Relaxed structures from a DFT study of H on N's site in ScAl7N8 (Cm)

They can include metastable forms and reference structures, such as a clean host or a free molecule. Learned potentials proposed many of the starting structures, and made any amorphous part.

A periodic cell (Al28HN31Sc4, charge -1, atomic moments summing to 0.5 μB), relaxed in r2SCAN:
64
Lattice="-5.0116 6.3218 5.4805 5.0116 6.3218 -5.4805 -5.0257 6.3218 -5.484" pbc="T T T"
Al 0.006 11.029 -8.217
N -0.61 9.449 -7.412
Al -2.498 9.452 -7.344
Al -2.514 12.631 -7.33
N -0.562 12.629 -7.324
Sc -0.021 9.439 -5.458
Al -4.977 9.48 -5.481
N -3.018 9.455 -5.482
N 2.058 9.47 -5.498
N -2.982 12.627 -5.5
Al -0.011 12.625 -5.475
Al -4.98 15.777 -5.478
N -3.021 15.798 -5.482
Al 0.041 6.3 -5.432
Al 2.572 7.912 -4.564
Al -2.494 11.073 -4.561
Al -2.494 14.182 -4.562
Al -2.47 7.862 -4.534
N -5.589 7.984 -4.524
N -5.588 10.978 -4.532
N -0.605 11.135 -4.514
N -5.579 14.284 -4.504
N -5.587 17.272 -4.51
N -0.583 7.759 -4.413
N 1.985 4.701 -2.759
N -3.109 7.886 -2.753
N 2.007 7.922 -2.764
Al -4.975 11.05 -2.771
Al 0.047 11.091 -2.764
Al -4.971 14.212 -2.757
N -3.093 4.72 -2.739
Al 0.041 4.792 -2.679
Al -5.01 7.905 -2.748
N -3.07 11.028 -2.738
N -3.068 14.227 -2.734
Al 0.086 7.844 -2.644
N -5.623 9.49 -1.951
N -0.619 12.636 -1.959
Al -7.506 9.493 -1.859
N -0.487 9.538 -1.851
Al -2.502 12.627 -1.863
N -0.507 3.106 -1.838
Al -2.423 3.159 -1.839
Al -2.521 6.31 -1.798
Al -2.41 9.443 -1.848
Al -7.44 12.632 -1.845
N -5.525 12.631 -1.811
H -1.21 7.359 -1.346
Sc -0.096 6.322 -0.244
N -3.094 6.29 0.044
Sc -5.011 9.475 -0.005
N -2.932 9.455 -0.025
N -7.953 12.627 -0.02
N -3.014 12.625 0.005
Sc 0.009 12.625 -0.022
Al -2.445 4.716 0.92
Al -2.434 7.885 0.911
Al -2.442 11.017 0.925
Al -7.475 11.063 0.942
N -5.616 7.797 0.966
N -5.593 11.142 1.011
N -3.053 4.755 2.735
Al -4.971 7.866 2.719
N -3.058 7.866 2.733

A periodic cell (Al28HN31Sc4, charge +1, atomic moments summing to 0.5 μB), relaxed in r2SCAN:
64
Lattice="-5.0116 6.3218 5.4805 5.0116 6.3218 -5.4805 -5.0257 6.3218 -5.484" pbc="T T T"
Al 0.014 11.014 -8.23
N -0.606 9.447 -7.438
Al -2.482 9.438 -7.33
Al -2.429 12.613 -7.308
N -0.488 12.641 -7.313
N 1.989 6.31 -5.463
Al -4.98 9.482 -5.461
N -3.024 9.469 -5.479
Sc -0.019 9.465 -5.493
N 2.054 9.476 -5.478
N -2.981 12.633 -5.501
Al -4.97 15.792 -5.453
N -3.018 15.808 -5.457
Al 0.041 6.309 -5.435
N -0.595 7.788 -4.456
Al -2.48 7.882 -4.547
Al 2.54 7.905 -4.545
N -5.623 8.003 -4.498
N -5.588 11.004 -4.527
Al -2.485 11.073 -4.546
N -0.594 11.142 -4.506
Al -2.482 14.194 -4.544
N -5.574 14.263 -4.543
N -5.583 17.28 -4.507
Al -5.024 7.954 -2.751
Al 0.045 8.024 -2.763
Al -4.987 11.061 -2.751
Al -4.976 14.203 -2.765
Al 0.128 4.63 -2.714
N -3.061 4.734 -2.711
N 2.014 4.714 -2.74
N -3.114 7.948 -2.747
N 1.918 7.864 -2.698
N -3.083 11.052 -2.735
Al 0.035 11.101 -2.747
N -3.074 14.233 -2.733
H -0.943 6.85 -1.862
N -5.655 9.501 -1.942
N -0.626 12.635 -1.938
Al -2.434 3.141 -1.821
N -0.519 3.096 -1.817
Al -2.788 6.362 -1.837
Al -7.529 9.492 -1.831
Al -2.448 9.501 -1.828
N -0.525 9.528 -1.815
Al -7.446 12.63 -1.826
N -5.533 12.634 -1.806
Al -2.509 12.641 -1.849
Sc -0.033 6.282 -0.165
Sc 0 0.002 -0.003
Al -5.006 6.315 0.041
N -3.025 6.311 0.018
Sc -5.034 9.493 0.002
N -2.954 9.468 -0.009
N -7.96 12.636 0
Al -2.452 4.711 0.943
Al -2.435 7.912 0.934
Al -2.437 11.03 0.919
N -5.602 7.807 0.975
Al -7.469 11.083 0.955
N -5.583 11.169 1.063
N -3.07 4.748 2.747
Al -4.97 7.848 2.73
N -3.058 7.865 2.74

A periodic cell (Al28HN31Sc4, charge +2), relaxed in r2SCAN:
64
Lattice="-5.0116 6.3218 5.4805 5.0116 6.3218 -5.4805 -5.0257 6.3218 -5.484" pbc="T T T"
Al 0.04 11.039 -8.243
N -0.634 9.49 -7.461
Al -2.505 9.471 -7.371
Al -2.454 12.625 -7.308
N -0.526 12.64 -7.332
Al -2.52 15.801 -7.326
Al -4.881 9.626 -5.552
N -2.997 6.341 -5.476
N -2.991 9.471 -5.471
Sc -0.064 9.547 -5.527
N 2.046 9.455 -5.474
N -2.962 12.637 -5.491
Al -4.976 15.816 -5.469
N -3.028 15.803 -5.476
N -0.478 7.814 -4.508
Al -2.408 7.876 -4.547
Al 2.036 7.886 -4.536
N -5.599 10.93 -4.504
Al -2.456 11.102 -4.523
N -0.585 11.18 -4.475
Al -2.477 14.208 -4.543
N -5.607 14.338 -4.503
N -5.587 17.34 -4.535
H -5.436 8.138 -4.433
Al 0.029 4.765 -2.75
N -3.074 4.709 -2.721
N 1.936 4.748 -2.737
N -3.051 7.903 -2.749
Al -0.002 7.883 -2.682
N 1.928 7.876 -2.703
Al -4.98 11.038 -2.742
N -3.076 11.047 -2.725
Al 0.044 11.078 -2.715
Al -4.987 14.235 -2.746
N -3.075 14.223 -2.725
Al -4.905 7.913 -2.579
N -5.641 9.458 -1.974
N -0.624 6.309 -1.928
Al -2.502 12.637 -1.858
N -0.604 12.641 -1.887
Al -2.445 3.137 -1.829
N -0.517 3.139 -1.811
Al -2.498 6.288 -1.836
Al -2.429 9.497 -1.82
N -0.525 9.483 -1.824
Al -7.479 12.637 -1.837
N -5.555 12.628 -1.839
Sc -0.051 0.08 0.036
Al -4.967 6.329 0.042
N -3.021 6.306 0.012
Sc -0.012 6.34 0.013
Sc -5.042 9.487 0.005
N -2.964 9.479 -0.009
Al -5.017 12.6 -0.015
N -3.019 12.62 0.005
Al -2.465 4.71 0.949
Al -2.464 7.914 0.935
Al -2.458 11.027 0.938
Al -7.509 11.073 0.94
N -5.601 7.809 0.99
N -5.624 11.158 0.983
Al -4.967 7.869 2.738
N -3.072 7.879 2.746
N -3.065 4.741 2.753

A periodic cell (Al28HN31Sc4), relaxed in r2SCAN:
64
Lattice="-5.0116 6.3218 5.4805 5.0116 6.3218 -5.4805 -5.0257 6.3218 -5.484" pbc="T T T"
H -1.234 13.368 -9.434
Al 0.048 11.059 -8.227
Al -2.473 9.515 -7.353
N -0.593 9.494 -7.439
Al -2.415 12.669 -7.313
N -0.485 12.657 -7.288
N -2.987 6.342 -5.478
Al -0.004 6.323 -5.478
Al -4.871 9.464 -5.453
N -2.9 9.549 -5.494
Sc -0.022 9.513 -5.484
Sc -5.007 12.646 -5.491
N -2.926 12.67 -5.485
Al -4.97 15.837 -5.463
N -3.016 15.82 -5.466
Sc -5.088 6.5 -5.397
N 2.105 9.427 -5.44
Al -2.491 7.921 -4.556
N -0.578 7.821 -4.501
Al 2.377 7.838 -4.476
N -5.573 10.95 -4.516
Al -2.417 11.122 -4.538
N -0.539 11.195 -4.464
Al -2.448 14.232 -4.537
N -5.584 14.334 -4.51
N -5.568 17.33 -4.517
Al -4.966 7.928 -2.784
Al -4.978 11.051 -2.758
N -3.059 4.724 -2.71
Al 0.048 4.779 -2.747
N 1.966 4.788 -2.742
N -3.054 7.922 -2.72
Al -0.013 7.905 -2.717
N 1.881 7.915 -2.672
N -3.067 11.066 -2.736
Al 0.049 11.114 -2.697
Al -4.97 14.249 -2.747
N -3.059 14.245 -2.727
N -5.655 9.464 -2.003
N -0.623 6.329 -1.939
N -0.607 12.675 -1.881
Al -2.405 3.156 -1.81
N -0.491 3.187 -1.829
Al -2.5 6.318 -1.834
Al -7.54 9.5 -1.841
Al -2.434 9.506 -1.824
N -0.528 9.51 -1.82
N -5.551 12.646 -1.844
Al -7.471 12.659 -1.821
Al -2.502 12.654 -1.849
Al -4.941 6.346 0.039
N -2.995 6.317 0.028
Sc -5.026 9.493 -0.034
N -2.947 9.495 -0.001
N -3.073 12.631 -0.023
Al -2.442 7.929 0.942
Al -7.493 11.097 0.944
Al -2.432 11.071 0.93
Al -2.43 4.714 0.955
N -5.571 7.833 0.997
N -5.604 11.161 0.974
N -3.059 4.769 2.76
Al -4.956 7.91 2.76
N -3.05 7.911 2.755

A periodic cell (Al28HN31Sc4, charge -2), relaxed in r2SCAN:
64
Lattice="-5.0116 6.3218 5.4805 5.0116 6.3218 -5.4805 -5.0257 6.3218 -5.484" pbc="T T T"
Al 0.043 11.064 -8.212
N -0.588 9.475 -7.45
Al -2.462 9.523 -7.357
Al -2.409 12.673 -7.316
Al -2.522 15.801 -7.316
N -0.496 12.605 -7.219
Al -0.026 6.334 -5.459
Al -4.85 9.359 -5.476
Sc -0.085 9.488 -5.461
N -2.854 9.598 -5.516
Sc -5.018 12.596 -5.479
N -2.941 12.674 -5.471
N -3.022 15.81 -5.451
N 2.002 9.479 -5.44
Al -4.976 15.837 -5.446
Sc -5.096 6.576 -5.342
N -0.656 7.808 -4.481
Al 2.578 7.838 -4.507
Al -2.609 7.923 -4.542
N -5.585 10.872 -4.516
Al -2.41 11.131 -4.524
Al -2.446 14.226 -4.523
N -5.57 14.308 -4.506
N -5.574 17.325 -4.495
N -0.54 11.191 -4.426
Al 0.051 4.792 -2.759
Al -5.016 7.88 -2.85
N -3.061 4.733 -2.704
N 1.965 4.789 -2.739
N -3.044 7.923 -2.653
Al -0.013 7.9 -2.729
N 1.876 7.908 -2.679
Al -4.982 11.017 -2.75
N -3.07 11.061 -2.722
Al 0.054 11.106 -2.672
Al -4.958 14.237 -2.74
N -3.05 14.242 -2.71
N -5.651 9.456 -1.956
N -0.489 3.23 -1.884
N -0.617 6.326 -1.923
N -5.551 12.638 -1.854
N -0.601 12.655 -1.893
Al -2.406 3.164 -1.772
Al -2.5 6.327 -1.819
Al -2.432 9.493 -1.806
N -0.523 9.502 -1.801
Al -7.47 12.653 -1.807
Al -2.483 12.655 -1.806
H -1.12 1.736 -0.16
Sc -5.007 9.486 -0.016
N -2.929 9.492 0.025
N -7.958 12.632 -0.004
N -3.122 12.6 -0.006
Al -4.936 6.325 0.07
N -2.982 6.317 0.055
Al -7.493 11.095 0.949
Al -2.427 11.092 0.941
Al -2.454 4.684 0.961
N -5.571 7.825 1.004
Al -2.43 7.925 0.957
N -5.611 11.155 0.974
N -3.053 4.76 2.776
Al -4.973 7.907 2.79
N -3.053 7.911 2.763

A periodic cell (Al28HN31Sc4, charge -4), relaxed in r2SCAN:
64
Lattice="-5.0116 6.3218 5.4805 5.0116 6.3218 -5.4805 -5.0257 6.3218 -5.484" pbc="T T T"
Al 0.063 11.072 -8.24
N -0.593 9.468 -7.497
Al -2.471 9.524 -7.359
Al -2.38 12.681 -7.414
N -0.474 12.609 -7.2
Al -0.057 6.342 -5.492
Sc -0.205 9.503 -5.477
N 1.899 9.546 -5.509
N -2.73 9.631 -5.522
Sc -4.983 12.548 -5.503
N -2.913 12.687 -5.515
Al -4.933 15.787 -5.472
N -2.986 15.789 -5.48
Sc -5.196 6.583 -5.286
Al -2.705 7.927 -4.581
Al 2.577 7.9 -4.588
N -0.677 7.794 -4.491
N -5.606 10.862 -4.529
Al -2.39 11.152 -4.542
Al -2.414 14.223 -4.546
N -5.561 14.258 -4.549
N -5.509 17.209 -4.511
N -0.525 11.227 -4.401
H 3.389 6.453 -3.854
Al 0.03 4.788 -2.78
Al -4.902 7.88 -2.84
Al -0.012 7.909 -2.76
Al -4.984 11.009 -2.772
Al -4.973 14.231 -2.777
N -3.073 14.252 -2.755
N -3.055 4.763 -2.725
N 1.928 4.765 -2.738
N 1.879 7.945 -2.72
N -3.073 11.069 -2.749
Al 0.061 11.127 -2.656
N -2.967 7.957 -2.608
N -0.576 3.267 -1.916
N -0.598 6.331 -1.937
Al -7.497 9.477 -1.862
N -5.61 9.455 -1.946
N -5.57 12.637 -1.894
N -0.642 12.652 -1.893
Al -2.461 3.184 -1.801
Al -2.476 6.342 -1.825
Al -2.399 9.526 -1.791
N -0.497 9.51 -1.815
Al -7.487 12.658 -1.811
Al -2.507 12.67 -1.838
N -3.18 12.622 -0.088
Al -0.016 2.882 0.01
N -2.978 6.335 0.044
Sc -4.973 9.499 0.007
N -2.898 9.537 0.035
N -7.948 12.601 -0.027
Al -4.927 6.343 0.085
Al -2.478 4.689 0.93
Al -2.42 7.943 0.939
Al -7.506 11.097 0.923
N -5.545 7.837 1.038
N -5.618 11.162 0.954
Al -2.364 11.193 0.965
N -3.045 7.914 2.745
N -3.046 4.759 2.76
Al -4.971 7.922 2.894

A periodic cell (Al28HN31Sc4, charge -3, atomic moments summing to 0.5 μB), relaxed in r2SCAN:
64
Lattice="-5.0116 6.3218 5.4805 5.0116 6.3218 -5.4805 -5.0257 6.3218 -5.484" pbc="T T T"
H -1.381 13.06 -9.342
Al 0.048 11.07 -8.236
N -0.616 9.477 -7.473
Al -2.388 12.692 -7.375
Al -2.497 9.516 -7.346
N -0.472 12.618 -7.212
Al -0.043 6.33 -5.482
Al -5.022 9.264 -5.459
Sc -0.153 9.493 -5.478
N 1.918 9.544 -5.507
N -2.878 9.575 -5.498
Sc -4.999 12.576 -5.493
N -2.926 12.674 -5.505
Al -4.947 15.809 -5.468
N -2.996 15.793 -5.479
Al 2.578 7.907 -4.625
N -0.664 7.794 -4.492
Al -2.641 7.896 -4.536
N -5.612 10.887 -4.526
Al -2.428 11.121 -4.538
Al -2.432 14.219 -4.54
N -5.571 14.285 -4.535
N -5.544 17.252 -4.515
N -0.557 11.2 -4.427
Al 0.045 4.782 -2.776
Al -4.886 7.859 -2.844
Al 0 7.903 -2.755
Al -4.992 11.007 -2.769
Al -4.983 14.237 -2.763
N -3.061 4.75 -2.724
N 1.956 4.787 -2.746
N 1.894 7.937 -2.743
N -3.082 11.059 -2.737
Al 0.049 11.117 -2.675
N -3.079 14.25 -2.743
N -2.959 7.94 -2.605
N -5.626 9.428 -1.98
N -0.545 3.245 -1.895
N -0.591 6.322 -1.936
Al -7.514 9.476 -1.87
N -5.567 12.632 -1.879
N -0.644 12.65 -1.917
Al -2.443 3.176 -1.804
Al -2.47 6.326 -1.817
Al -2.4 9.515 -1.792
N -0.499 9.506 -1.815
Al -7.489 12.656 -1.811
Al -2.508 12.664 -1.834
N -3.15 12.611 -0.052
N -2.986 6.33 0.045
Sc -5.002 9.482 -0.021
N -2.924 9.515 0.026
N -7.955 12.615 -0.017
Sc -0.141 0.254 0.145
Al -4.939 6.331 0.077
Al -2.477 4.699 0.937
Al -2.431 7.937 0.943
Al -7.503 11.095 0.927
Al -2.397 11.131 0.939
N -5.56 7.831 1.023
N -5.615 11.148 0.958
N -3.053 7.911 2.746
N -3.057 4.762 2.758
Al -4.975 7.91 2.847

A periodic cell (Al28HN31Sc4, charge -1, atomic moments summing to 0.5 μB), relaxed in r2SCAN:
64
Lattice="-5.0116 6.3218 5.4805 5.0116 6.3218 -5.4805 -5.0257 6.3218 -5.484" pbc="T T T"
H -1.189 13.355 -9.374
Al 0.042 11.069 -8.223
N -0.602 9.49 -7.443
Al -2.484 9.516 -7.345
Al -2.407 12.675 -7.322
N -0.484 12.63 -7.235
N -2.97 6.339 -5.488
Al -0.012 6.333 -5.475
Al -4.943 9.418 -5.455
N -2.932 9.546 -5.493
Sc -0.052 9.508 -5.478
N 2.047 9.479 -5.468
Sc -5.008 12.637 -5.49
N -2.933 12.67 -5.485
Al -4.963 15.843 -5.46
N -3.008 15.817 -5.475
Sc -5.103 6.541 -5.349
Al 2.494 7.868 -4.553
N -0.612 7.819 -4.5
Al -2.535 7.913 -4.536
N -5.591 10.944 -4.517
Al -2.429 11.113 -4.536
Al -2.446 14.23 -4.54
N -5.579 14.332 -4.513
N -5.576 17.322 -4.511
N -0.552 11.189 -4.445
Al 0.051 4.782 -2.761
Al -4.923 7.867 -2.811
Al -4.98 11.034 -2.76
N -3.06 4.74 -2.72
N 1.965 4.788 -2.741
N -3.006 7.933 -2.668
Al 0.005 7.906 -2.737
N 1.903 7.916 -2.719
N -3.068 11.064 -2.731
Al 0.05 11.121 -2.682
Al -4.973 14.248 -2.747
N -3.062 14.25 -2.729
N -5.638 9.432 -2.016
N -0.504 3.207 -1.86
N -0.604 6.328 -1.94
Al -7.526 9.485 -1.862
N -5.553 12.641 -1.854
N -0.608 12.68 -1.892
Al -2.415 3.171 -1.815
Al -2.483 6.325 -1.827
Al -2.413 9.509 -1.81
N -0.508 9.51 -1.814
Al -7.474 12.66 -1.819
Al -2.492 12.66 -1.838
N -2.989 6.327 0.036
Sc -5.022 9.49 -0.044
N -2.943 9.501 0.007
N -3.097 12.623 -0.025
Al -4.942 6.334 0.06
Al -2.448 4.718 0.95
Al -2.439 7.936 0.946
Al -7.494 11.106 0.933
Al -2.434 11.082 0.933
N -5.571 7.836 0.994
N -5.606 11.159 0.964
N -3.055 4.768 2.76
Al -4.97 7.912 2.767
N -3.056 7.914 2.756

A periodic cell (Al28HN31Sc4, charge +1, atomic moments summing to 0.5 μB), relaxed in r2SCAN:
64
Lattice="-5.0116 6.3218 5.4805 5.0116 6.3218 -5.4805 -5.0257 6.3218 -5.484" pbc="T T T"
Al 0.038 11.046 -8.231
Al -2.473 9.491 -7.367
N -0.602 9.483 -7.445
Al -2.448 12.629 -7.283
N -0.523 12.607 -7.252
Al -2.524 15.809 -7.31
Al -4.865 9.539 -5.58
N -2.985 6.346 -5.485
N 1.985 6.314 -5.473
N 2.093 9.438 -5.463
N -2.934 9.518 -5.491
Sc -0.023 9.522 -5.497
N -2.965 12.65 -5.47
Al -4.981 15.838 -5.452
N -3.025 15.816 -5.461
Sc -5.06 6.489 -5.431
Al -2.441 7.903 -4.562
N -0.54 7.824 -4.498
Al 2.305 7.876 -4.489
N -5.576 10.897 -4.516
Al -2.435 11.109 -4.524
N -0.56 11.171 -4.452
Al -2.464 14.216 -4.537
N -5.592 14.336 -4.503
N -5.575 17.362 -4.518
H -5.938 7.66 -4.068
Al 0.04 4.793 -2.768
N -3.1 7.905 -2.755
N -3.072 4.722 -2.72
N 1.952 4.767 -2.739
Al 0.004 7.898 -2.702
N 1.911 7.884 -2.671
Al -4.974 11.025 -2.75
N -3.07 11.053 -2.723
Al 0.047 11.091 -2.695
Al -4.97 14.238 -2.746
N -3.061 14.233 -2.724
Al -4.971 7.871 -2.587
N -5.647 9.453 -1.965
N -0.509 3.195 -1.88
N -0.625 6.329 -1.932
N -0.599 12.658 -1.883
Al -2.423 3.153 -1.831
Al -2.5 6.301 -1.841
Al -2.441 9.496 -1.824
N -0.531 9.491 -1.813
Al -7.463 12.648 -1.831
N -5.541 12.631 -1.849
Al -2.492 12.646 -1.848
N -2.996 6.307 0.023
Sc -0.015 6.321 0.013
Sc -5.032 9.499 0.007
N -2.953 9.487 -0.004
Al -5.002 12.642 -0.006
Al -4.951 6.317 0.07
Al -2.448 7.922 0.941
Al -7.499 11.096 0.94
Al -2.434 11.05 0.936
Al -2.439 4.699 0.954
N -5.585 7.814 0.991
N -5.612 11.181 0.967
Al -4.963 7.891 2.75
N -3.055 4.75 2.761
N -3.059 7.895 2.75

A periodic cell (Al28HN31Sc4, charge +2), relaxed in r2SCAN:
64
Lattice="-5.0116 6.3218 5.4805 5.0116 6.3218 -5.4805 -5.0257 6.3218 -5.484" pbc="T T T"
Al 0.042 11.034 -8.229
Al -2.505 9.469 -7.355
N -0.632 9.488 -7.44
Al -2.453 12.622 -7.295
N -0.528 12.634 -7.319
Al -2.519 15.803 -7.315
Al -4.89 9.638 -5.552
N -2.999 6.34 -5.466
N 2.011 6.308 -5.46
N -3.006 9.467 -5.46
Sc -0.042 9.533 -5.509
N 2.068 9.458 -5.465
N -2.958 12.636 -5.478
Sc -5.034 12.662 -5.463
Al -4.972 15.814 -5.459
N -3.022 15.802 -5.465
N -0.504 7.814 -4.498
Al -2.415 7.877 -4.538
Al 2.143 7.895 -4.522
N -5.596 10.935 -4.49
Al -2.456 11.096 -4.513
N -0.583 11.171 -4.468
Al -2.47 14.206 -4.531
N -5.604 14.337 -4.491
N -5.582 17.337 -4.523
H -5.507 8.126 -4.433
N -3.072 4.711 -2.715
N 1.942 4.747 -2.728
Al 0.035 4.767 -2.741
N -3.06 7.9 -2.74
Al 0.007 7.883 -2.688
N 1.939 7.876 -2.697
Al -4.977 11.04 -2.728
N -3.074 11.047 -2.714
Al 0.044 11.074 -2.707
Al -4.985 14.235 -2.734
N -3.073 14.224 -2.716
Al -4.906 7.909 -2.545
N -5.641 9.458 -1.963
N -0.619 6.312 -1.921
N -0.601 12.639 -1.88
Al -2.441 3.14 -1.827
N -0.517 3.141 -1.81
Al -2.494 6.287 -1.827
Al -2.427 9.495 -1.812
N -0.522 9.478 -1.815
Al -7.474 12.637 -1.825
N -5.548 12.629 -1.823
Al -2.498 12.638 -1.849
Sc -0.047 0.076 0.042
N -3.018 6.305 0.021
Sc -5.039 9.489 0.017
N -2.961 9.479 0
Al -5.003 12.613 0.003
Al -4.965 6.322 0.054
Al -2.462 7.913 0.945
Al -2.452 11.025 0.948
Al -7.502 11.075 0.948
Al -2.46 4.716 0.962
N -5.595 7.806 0.999
N -5.615 11.163 0.993
Al -4.962 7.868 2.748
N -3.064 4.743 2.764
N -3.067 7.878 2.756

A periodic cell (Al28HN31Sc4, charge +1, atomic moments summing to 0.5 μB), relaxed in r2SCAN:
64
Lattice="-5.0116 6.3218 5.4805 5.0116 6.3218 -5.4805 -5.0257 6.3218 -5.484" pbc="T T T"
Al 0.037 11.045 -8.243
N -0.604 9.482 -7.46
Al -2.472 9.492 -7.382
Al -2.453 12.628 -7.29
N -0.528 12.602 -7.258
Al -2.529 15.809 -7.321
Al -4.852 9.553 -5.597
N -2.982 6.346 -5.496
N 2.086 9.434 -5.467
N -2.926 9.526 -5.507
Sc -0.033 9.525 -5.508
N -2.968 12.653 -5.477
Al -4.985 15.844 -5.465
N -3.031 15.817 -5.473
Sc -5.056 6.506 -5.448
Al -2.449 7.905 -4.573
N -0.542 7.824 -4.51
Al 2.289 7.868 -4.495
N -5.573 10.901 -4.534
Al -2.434 11.114 -4.532
N -0.56 11.178 -4.461
Al -2.466 14.221 -4.545
N -5.594 14.341 -4.514
N -5.574 17.373 -4.533
H -5.996 7.593 -4.022
Al 0.036 4.793 -2.782
N 1.95 4.767 -2.752
N -3.108 7.903 -2.767
Al -4.975 11.025 -2.766
Al -4.971 14.238 -2.758
N -3.075 4.721 -2.73
Al 0 7.9 -2.711
N 1.904 7.883 -2.679
N -3.072 11.055 -2.734
Al 0.045 11.091 -2.704
N -3.064 14.234 -2.732
Al -4.984 7.865 -2.596
N -5.652 9.455 -1.978
N -0.51 3.198 -1.884
Al -2.506 6.3 -1.851
N -0.631 6.33 -1.946
N -5.544 12.631 -1.859
Al -2.496 12.647 -1.856
N -0.602 12.663 -1.895
Al -2.427 3.152 -1.837
Al -2.446 9.496 -1.837
N -0.537 9.491 -1.824
Al -7.467 12.65 -1.845
N -2.999 6.306 0.013
Sc -0.018 6.328 0
Sc -5.03 9.497 -0.006
N -2.952 9.488 -0.015
Al -5.008 12.641 -0.019
N -3.031 12.636 -0.003
Al -4.952 6.322 0.059
Al -2.438 4.696 0.943
Al -2.45 7.922 0.929
Al -7.501 11.093 0.93
Al -2.434 11.053 0.922
N -5.588 7.816 0.982
N -5.615 11.18 0.953
N -3.057 4.751 2.749
Al -4.964 7.896 2.738
N -3.061 7.897 2.737

A periodic cell (Al28HN31Sc4, charge +1, atomic moments summing to 0.5 μB), relaxed in r2SCAN:
64
Lattice="-5.0116 6.3218 5.4805 5.0116 6.3218 -5.4805 -5.0257 6.3218 -5.484" pbc="T T T"
Al 0.031 11.035 -8.244
N -0.615 9.471 -7.453
Al -2.488 9.474 -7.371
Al -2.446 12.612 -7.294
N -0.529 12.584 -7.251
Al -2.517 15.799 -7.322
Al -4.898 9.547 -5.594
N -2.988 6.341 -5.488
N 2.085 9.441 -5.476
N -2.968 9.489 -5.49
Sc -0.027 9.523 -5.512
N -2.97 12.635 -5.482
Al -4.981 15.818 -5.466
N -3.026 15.802 -5.474
Sc -5.068 6.47 -5.412
Al -2.424 7.885 -4.562
N -0.517 7.814 -4.513
Al 2.266 7.877 -4.509
H -5.563 8.179 -4.501
N -5.583 10.906 -4.525
Al -2.452 11.093 -4.529
N -0.575 11.158 -4.455
Al -2.469 14.202 -4.547
N -5.6 14.323 -4.511
N -5.579 17.33 -4.53
Al 0.033 4.779 -2.784
N -3.097 7.895 -2.766
Al -4.979 11.013 -2.759
Al -4.978 14.225 -2.755
N -3.078 4.712 -2.732
N 1.945 4.752 -2.747
Al 0.005 7.884 -2.71
N 1.926 7.872 -2.686
N -3.075 11.043 -2.727
Al 0.041 11.08 -2.699
N -3.069 14.222 -2.731
Al -4.992 7.837 -2.641
N -5.645 9.432 -1.987
N -0.518 3.184 -1.889
Al -2.51 6.294 -1.852
N -0.631 6.316 -1.948
N -5.547 12.618 -1.857
Al -2.487 12.636 -1.859
N -0.6 12.648 -1.886
Al -2.431 3.144 -1.846
Al -2.447 9.478 -1.834
N -0.532 9.473 -1.825
Al -7.473 12.638 -1.836
N -3.007 6.299 0.014
Sc -0.018 6.317 -0.003
Sc -5.037 9.478 -0.013
N -2.959 9.475 -0.013
Al -5 12.624 -0.022
N -3.015 12.629 0.001
Al -4.961 6.307 0.065
Al -2.444 4.702 0.947
Al -2.456 7.912 0.933
Al -2.436 11.033 0.93
Al -7.503 11.084 0.928
N -5.614 11.165 0.949
N -5.593 7.803 0.985
Al -4.97 7.877 2.745
N -3.066 7.881 2.742
N -3.061 4.739 2.754
